Relaxed structures: Sr3Ag2Zn2P4

In Sr3Ag2Zn2P4, one P atom in 16 (4-fold site) was replaced by Si or Se. All runs used one cell of 44 atoms, in which the atoms and the lattice relaxed.

Sr3Ag2Zn2P4 (P-3m1), relaxed in vdW-DF2 (VASP):
{"group": "P-3m1", "cell": {"a": 4.453, "c": 15.66}, "sites": [["Ag", "2d", "1/3", "2/3", 0.8615], ["P", "2d", "1/3", "2/3", 0.1373], ["P", "2d", "1/3", "2/3", 0.6033], ["Sr", "1a", 0, 0, 0], ["Sr", "2c", 0, 0, 0.2764], ["Zn", "2d", "1/3", "2/3", 0.4404]]}

Si substituting for P (4-fold site) in Sr3Ag2Zn2P4 (P-3m1), 1 in 16, relaxed in r2SCAN (our DFT code):
{"group": "P3m1", "cell": {"a": 8.561, "c": 15.49}, "sites": [["Ag", "1a", 0, 0, 0.1431], ["Ag", "1c", "2/3", "1/3", 0.8606], ["Ag", "3d", 0.0006, 0.5003, 0.1396], ["Ag", "3d", 0.1666, 0.3332, 0.8601], ["P", "1a", 0, 0, 0.8629], ["P", "1c", "2/3", "1/3", 0.1366], ["P", "1c", "2/3", "1/3", 0.601], ["P", "3d", 0.0001, 0.5, 0.4002], ["P", "3d", 0.1669, 0.3338, 0.1356], ["P", "3d", 0.1677, 0.3354, 0.6032], ["P", "3d", 0.5002, 0.0004, 0.8637], ["Si", "1a", 0, 0, 0.3957], ["Sr", "1b", "1/3", "2/3", 0.2813], ["Sr", "1b", "1/3", "2/3", 0.7216], ["Sr", "1b", "1/3", "2/3", 0.9997], ["Sr", "3d", 0.3318, 0.1659, 0.0004], ["Sr", "3d", 0.3331, 0.1665, 0.7202], ["Sr", "3d", 0.3371, 0.1686, 0.2798], ["Zn", "1a", 0, 0, 0.5551], ["Zn", "1c", "2/3", "1/3", 0.442], ["Zn", "3d", 0.0046, 0.5023, 0.5577], ["Zn", "3d", 0.1612, 0.3225, 0.4396]]}

Si substituting for P (4-fold site) in Sr3Ag2Zn2P4 (P-3m1), 1 in 16, relaxed in PBEsol (our DFT code):
{"group": "P3m1", "cell": {"a": 8.467, "c": 15.314}, "sites": [["Ag", "1a", 0, 0, 0.1443], ["Ag", "1c", "2/3", "1/3", 0.8603], ["Ag", "3d", 0.0006, 0.5003, 0.14], ["Ag", "3d", 0.1666, 0.3333, 0.8596], ["P", "1a", 0, 0, 0.8626], ["P", "1c", "2/3", "1/3", 0.1367], ["P", "1c", "2/3", "1/3", 0.6015], ["P", "3d", 0.0005, 0.5003, 0.3997], ["P", "3d", 0.1668, 0.3337, 0.1358], ["P", "3d", 0.1674, 0.3347, 0.6036], ["P", "3d", 0.5002, 0.0004, 0.8635], ["Si", "1a", 0, 0, 0.3947], ["Sr", "1b", "1/3", "2/3", 0.281], ["Sr", "1b", "1/3", "2/3", 0.7213], ["Sr", "1b", "1/3", "2/3", 0.9996], ["Sr", "3d", 0.3315, 0.1657, 0.0005], ["Sr", "3d", 0.3331, 0.1666, 0.7203], ["Sr", "3d", 0.3376, 0.1688, 0.2799], ["Zn", "1a", 0, 0, 0.5563], ["Zn", "1c", "2/3", "1/3", 0.441], ["Zn", "3d", 0.0039, 0.5019, 0.5587], ["Zn", "3d", 0.1622, 0.3245, 0.4387]]}

Si substituting for P (4-fold site) in Sr3Ag2Zn2P4 (P-3m1), 1 in 16, relaxed in vdW-DF2 (VASP):
{"group": "P3m1", "cell": {"a": 8.887, "c": 15.775}, "sites": [["Ag", "1a", 0, 0, 0.1433], ["Ag", "1c", "2/3", "1/3", 0.8602], ["Ag", "3d", 0.0011, 0.5005, 0.1398], ["Ag", "3d", 0.1665, 0.333, 0.86], ["P", "1a", 0, 0, 0.8641], ["P", "1c", "2/3", "1/3", 0.1371], ["P", "1c", "2/3", "1/3", 0.6028], ["P", "3d", 0.1668, 0.3336, 0.1351], ["P", "3d", 0.1683, 0.3366, 0.6061], ["P", "3d", 0.5001, 0.0002, 0.398], ["P", "3d", 0.5003, 0.0005, 0.8651], ["Si", "1a", 0, 0, 0.395], ["Sr", "1b", "1/3", "2/3", 0.282], ["Sr", "1b", "1/3", "2/3", 0.7219], ["Sr", "1b", "1/3", "2/3", 0.9997], ["Sr", "3d", 0.3319, 0.166, 0.0004], ["Sr", "3d", 0.3334, 0.1667, 0.7194], ["Sr", "3d", 0.3381, 0.1691, 0.2795], ["Zn", "1a", 0, 0, 0.5553], ["Zn", "1c", "2/3", "1/3", 0.4416], ["Zn", "3d", 0.0076, 0.5038, 0.5583], ["Zn", "3d", 0.1595, 0.3191, 0.4372]]}

Si substituting for P (4-fold site) in Sr3Ag2Zn2P4 (P-3m1), 1 in 16, relaxed in HSE06 (our DFT code):
{"group": "P3m1", "cell": {"a": 8.587, "c": 15.498}, "sites": [["Ag", "1a", 0, 0, 0.1431], ["Ag", "1c", "2/3", "1/3", 0.8609], ["Ag", "3d", 0.0006, 0.5003, 0.1393], ["Ag", "3d", 0.1666, 0.3332, 0.8603], ["P", "1a", 0, 0, 0.8632], ["P", "1c", "2/3", "1/3", 0.1366], ["P", "1c", "2/3", "1/3", 0.6021], ["P", "3d", 0.0002, 0.5001, 0.399], ["P", "3d", 0.1669, 0.3338, 0.1351], ["P", "3d", 0.1676, 0.3353, 0.6044], ["P", "3d", 0.5002, 0.0004, 0.864], ["Si", "1a", 0, 0, 0.3942], ["Sr", "1b", "1/3", "2/3", 0.2808], ["Sr", "1b", "1/3", "2/3", 0.7221], ["Sr", "1b", "1/3", "2/3", 0.9996], ["Sr", "3d", 0.3317, 0.1658, 0.0004], ["Sr", "3d", 0.3331, 0.1665, 0.7207], ["Sr", "3d", 0.3371, 0.1685, 0.2795], ["Zn", "1a", 0, 0, 0.5551], ["Zn", "1c", "2/3", "1/3", 0.4422], ["Zn", "3d", 0.0046, 0.5023, 0.5576], ["Zn", "3d", 0.1617, 0.3234, 0.4397]]}

Se substituting for P (4-fold site) in Sr3Ag2Zn2P4 (P-3m1), 1 in 16, relaxed in r2SCAN (our DFT code):
{"group": "P3m1", "cell": {"a": 8.636, "c": 15.293}, "sites": [["Ag", "1a", 0, 0, 0.1389], ["Ag", "1c", "2/3", "1/3", 0.8611], ["Ag", "3d", 0.1667, 0.3333, 0.8605], ["Ag", "3d", 0.5001, 0.0002, 0.1375], ["P", "1a", 0, 0, 0.8611], ["P", "1c", "2/3", "1/3", 0.1378], ["P", "1c", "2/3", "1/3", 0.6001], ["P", "3d", 0.0001, 0.5, 0.862], ["P", "3d", 0.0025, 0.5013, 0.3984], ["P", "3d", 0.1661, 0.3322, 0.6004], ["P", "3d", 0.1664, 0.3328, 0.1372], ["Se", "1a", 0, 0, 0.3971], ["Sr", "1b", "1/3", "2/3", 0.2719], ["Sr", "1b", "1/3", "2/3", 0.7235], ["Sr", "1b", "1/3", "2/3", 0.999], ["Sr", "3d", 0.3327, 0.1663, 0.9993], ["Sr", "3d", 0.3346, 0.1673, 0.7241], ["Sr", "3d", 0.3365, 0.1682, 0.2754], ["Zn", "1a", 0, 0, 0.5648], ["Zn", "1c", "2/3", "1/3", 0.4404], ["Zn", "3d", 0.1898, 0.3797, 0.4456], ["Zn", "3d", 0.5032, 0.0063, 0.5611]]}

Se substituting for P (4-fold site) in Sr3Ag2Zn2P4 (P-3m1), 1 in 16, relaxed in PBEsol (our DFT code):
{"group": "P3m1", "cell": {"a": 8.533, "c": 15.127}, "sites": [["Ag", "1a", 0, 0, 0.1394], ["Ag", "1c", "2/3", "1/3", 0.8603], ["Ag", "3d", "1/6", 0.3333, 0.8596], ["Ag", "3d", 0.5001, 0.0001, 0.1383], ["P", "1a", 0, 0, 0.8611], ["P", "1c", "2/3", "1/3", 0.1376], ["P", "1c", "2/3", "1/3", 0.6006], ["P", "3d", 0.0001, 0.5, 0.8623], ["P", "3d", 0.0006, 0.5003, 0.3978], ["P", "3d", 0.1662, 0.3324, 0.6006], ["P", "3d", 0.1664, 0.3328, 0.1372], ["Se", "1a", 0, 0, 0.399], ["Sr", "1b", "1/3", "2/3", 0.2735], ["Sr", "1b", "1/3", "2/3", 0.7222], ["Sr", "1b", "1/3", "2/3", 0.999], ["Sr", "3d", 0.3328, 0.1664, 0.9992], ["Sr", "3d", 0.3348, 0.1674, 0.7231], ["Sr", "3d", 0.3362, 0.1681, 0.276], ["Zn", "1a", 0, 0, 0.5681], ["Zn", "1c", "2/3", "1/3", 0.4402], ["Zn", "3d", 0.186, 0.3721, 0.4438], ["Zn", "3d", 0.5022, 0.0044, 0.5618]]}

Se substituting for P (4-fold site) in Sr3Ag2Zn2P4 (P-3m1), 1 in 16, relaxed in vdW-DF2 (VASP):
{"group": "P3m1", "cell": {"a": 8.982, "c": 15.597}, "sites": [["Ag", "1a", 0, 0, 0.1385], ["Ag", "1c", "2/3", "1/3", 0.8623], ["Ag", "3d", 0.1668, 0.3335, 0.8612], ["Ag", "3d", 0.5002, 0.0005, 0.1365], ["P", "1a", 0, 0, 0.8612], ["P", "1c", "2/3", "1/3", 0.1383], ["P", "1c", "2/3", "1/3", 0.6041], ["P", "3d", 0.0001, 0.5, 0.8614], ["P", "3d", 0.0048, 0.5024, 0.3957], ["P", "3d", 0.1654, 0.3308, 0.6029], ["P", "3d", 0.1665, 0.333, 0.1362], ["Se", "1a", 0, 0, 0.3909], ["Sr", "1b", "1/3", "2/3", 0.2706], ["Sr", "1b", "1/3", "2/3", 0.7231], ["Sr", "1b", "1/3", "2/3", 0.9987], ["Sr", "3d", 0.3321, 0.166, 0.9995], ["Sr", "3d", 0.3344, 0.1672, 0.7248], ["Sr", "3d", 0.3369, 0.1685, 0.2755], ["Zn", "1a", 0, 0, 0.5656], ["Zn", "1c", "2/3", "1/3", 0.4399], ["Zn", "3d", 0.1905, 0.381, 0.446], ["Zn", "3d", 0.5054, 0.0107, 0.5627]]}

Se substituting for P (4-fold site) in Sr3Ag2Zn2P4 (P-3m1), 1 in 16, relaxed in HSE06 (our DFT code):
{"group": "P3m1", "cell": {"a": 8.662, "c": 15.303}, "sites": [["Ag", "1a", 0, 0, 0.1388], ["Ag", "1c", "2/3", "1/3", 0.8614], ["Ag", "3d", "1/6", 0.3333, 0.8608], ["Ag", "3d", 0.5001, 0.0002, 0.1372], ["P", "1a", 0, 0, 0.8613], ["P", "1c", "2/3", "1/3", 0.1377], ["P", "1c", "2/3", "1/3", 0.6011], ["P", "3d", 0, 0.5, 0.8622], ["P", "3d", 0.0024, 0.5012, 0.3973], ["P", "3d", 0.1663, 0.3327, 0.6015], ["P", "3d", 0.1664, 0.3328, 0.1369], ["Se", "1a", 0, 0, 0.3966], ["Sr", "1b", "1/3", "2/3", 0.2714], ["Sr", "1b", "1/3", "2/3", 0.724], ["Sr", "1b", "1/3", "2/3", 0.999], ["Sr", "3d", 0.3326, 0.1663, 0.9993], ["Sr", "3d", 0.3345, 0.1673, 0.7247], ["Sr", "3d", 0.3367, 0.1684, 0.2749], ["Zn", "1a", 0, 0, 0.5646], ["Zn", "1c", "2/3", "1/3", 0.4403], ["Zn", "3d", 0.1895, 0.3789, 0.4455], ["Zn", "3d", 0.5028, 0.0055, 0.561]]}
